Relaxed surfaces of LaNiRhGa2 (P4/nmm)

Miller indices refer to the conventional cell with roughly a = 4.3 Å, c = 9.8 Å. A slab's termination, or an adsorbate's site, needn't be the most stable one. Unless it was free, the lattice is the bulk crystal's, which may come from another functional.

A (112) slab (12 Ga, 6 La, 6 Ni and 6 Rh atoms), relaxed in RPBE:
30
Lattice="6.1672 0 0 0 11.6746 0 0 0 22.2091" pbc="T T F"
Ga 0 10.327 7.717
Ni 0 4.354 8.379
Ga 1.523 2.525 8.591
Ga 4.644 2.525 8.591
La 3.084 5.827 8.583
Rh 1.55 8.561 8.566
Rh 4.618 8.561 8.566
La 3.084 11.204 8.573
Ga 0 6.65 9.036
Ni 0 0.683 9.055
Ni 3.084 2.75 10.439
Ga 3.084 8.729 10.548
La 0 9.59 10.976
Ga 1.457 0.95 11.105
Ga 4.71 0.95 11.105
Rh 1.539 6.788 11.105
Rh 4.628 6.788 11.105
La 0 3.986 11.233
Ga 3.084 4.847 11.662
Ni 3.084 10.825 11.77
Ni 0 1.218 13.154
Ga 0 6.926 13.173
La 3.084 2.371 13.637
Rh 1.55 5.014 13.643
Rh 4.618 5.014 13.643
La 3.084 7.749 13.626
Ga 1.523 11.05 13.618
Ga 4.644 11.05 13.618
Ni 0 9.222 13.83
Ga 0 3.249 14.492

A (112) slab with H added as an adsorbate (12 Ga, 1 H, 6 La, 6 Ni and 6 Rh atoms), relaxed in RPBE with the first 18 atoms held:
31
Lattice="6.1672 0 0 0 11.6746 0 0 0 22.2091" pbc="T T F"
Ga 0 10.327 6.467
Ni 0 4.354 7.129
Ga 1.523 2.525 7.341
Ga 4.644 2.525 7.341
La 3.084 5.827 7.333
Rh 1.55 8.561 7.316
Rh 4.618 8.561 7.316
La 3.084 11.204 7.323
Ni 0 0.683 7.805
Ga 0 6.65 7.786
Ni 3.084 2.75 9.189
Ga 3.084 8.729 9.298
La 0 9.59 9.726
Ga 1.457 0.95 9.855
Ga 4.71 0.95 9.855
Rh 1.539 6.788 9.855
Rh 4.628 6.788 9.855
La 0 3.986 9.983
Ga 3.084 4.867 10.437
Ni 3.084 10.806 10.547
Ni 0 1.277 11.899
Ga 0 6.926 11.918
La 3.083 2.335 12.36
La 3.084 7.886 12.354
Ga 1.489 11.087 12.357
Ga 4.678 11.087 12.357
Rh 1.577 5.051 12.478
Rh 4.59 5.051 12.478
Ni 0 9.22 12.573
Ga 0 3.288 13.257
H 3.083 4.727 13.431

A (112) slab with H added as an adsorbate (12 Ga, 1 H, 6 La, 6 Ni and 6 Rh atoms), relaxed in RPBE with the first 18 atoms held:
31
Lattice="6.1672 0 0 0 11.6746 0 0 0 22.2091" pbc="T T F"
Ga 0 10.327 6.467
Ni 0 4.354 7.129
Ga 1.523 2.525 7.341
Ga 4.644 2.525 7.341
La 3.084 5.827 7.333
Rh 1.55 8.561 7.316
Rh 4.618 8.561 7.316
La 3.084 11.204 7.323
Ni 0 0.683 7.805
Ga 0 6.65 7.786
Ni 3.084 2.75 9.189
Ga 3.084 8.729 9.298
La 0 9.59 9.726
Ga 1.457 0.95 9.855
Ga 4.71 0.95 9.855
Rh 1.539 6.788 9.855
Rh 4.628 6.788 9.855
La 0 3.986 9.983
Ga 3.087 4.844 10.426
Ni 3.038 10.847 10.487
Ni 0.009 1.017 11.934
Ga 0.004 6.958 11.929
Ga 4.612 10.853 12.337
La 3.131 2.34 12.377
Rh 1.528 4.98 12.372
Rh 4.68 4.961 12.366
La 3.107 7.746 12.417
Ga 1.662 11.011 12.487
Ni 0.148 9.204 12.8
Ga 0.044 3.122 13.165
H 1.493 9.257 13.642

A (112) slab with C added as an adsorbate (1 C, 12 Ga, 6 La, 6 Ni and 6 Rh atoms), relaxed in RPBE with the first 18 atoms held:
31
Lattice="6.1672 0 0 0 11.6746 0 0 0 22.2091" pbc="T T F"
Ga 0 10.327 6.467
Ni 0 4.354 7.129
Ga 1.523 2.525 7.341
Ga 4.644 2.525 7.341
La 3.084 5.827 7.333
Rh 1.55 8.561 7.316
Rh 4.618 8.561 7.316
La 3.084 11.204 7.323
Ni 0 0.683 7.805
Ga 0 6.65 7.786
Ni 3.084 2.75 9.189
Ga 3.084 8.729 9.298
La 0 9.59 9.726
Ga 1.457 0.95 9.855
Ga 4.71 0.95 9.855
Rh 1.539 6.788 9.855
Rh 4.628 6.788 9.855
La 0 3.986 9.983
Ni 3.084 10.853 10.4
Ga 3.083 4.874 10.496
Ni 0 1.012 11.905
Ga 0 7.153 11.925
La 3.084 2.359 12.381
La 3.084 7.944 12.394
Ga 1.682 11.053 12.384
Ga 4.486 11.053 12.384
Rh 1.364 5.085 12.523
Rh 4.803 5.085 12.523
Ni 0 9.415 12.57
Ga 0 3.028 13.091
C 3.084 5.242 13.128

A (112) slab with C added as an adsorbate (1 C, 12 Ga, 6 La, 6 Ni and 6 Rh atoms), relaxed in RPBE with the first 18 atoms held:
31
Lattice="6.1672 0 0 0 11.6746 0 0 0 22.2091" pbc="T T F"
Ga 0 10.327 6.467
Ni 0 4.354 7.129
Ga 1.523 2.525 7.341
Ga 4.644 2.525 7.341
La 3.084 5.827 7.333
Rh 1.55 8.561 7.316
Rh 4.618 8.561 7.316
La 3.084 11.204 7.323
Ni 0 0.683 7.805
Ga 0 6.65 7.786
Ni 3.084 2.75 9.189
Ga 3.084 8.729 9.298
La 0 9.59 9.726
Ga 1.457 0.95 9.855
Ga 4.71 0.95 9.855
Rh 1.539 6.788 9.855
Rh 4.628 6.788 9.855
La 0 3.986 9.983
Ga 3.091 4.815 10.45
Ni 3.183 10.802 10.708
C 4.553 0.034 11.63
Ga 0.001 6.774 11.901
Ni 0.033 0.865 11.967
La 3.103 2.142 12.403
Rh 4.666 4.839 12.396
Rh 1.581 4.879 12.426
La 3.042 7.617 12.443
Ga 1.555 10.717 12.535
Ni 0.275 8.79 13.07
Ga 0.05 3.039 13.153
Ga 4.744 10.44 13.206
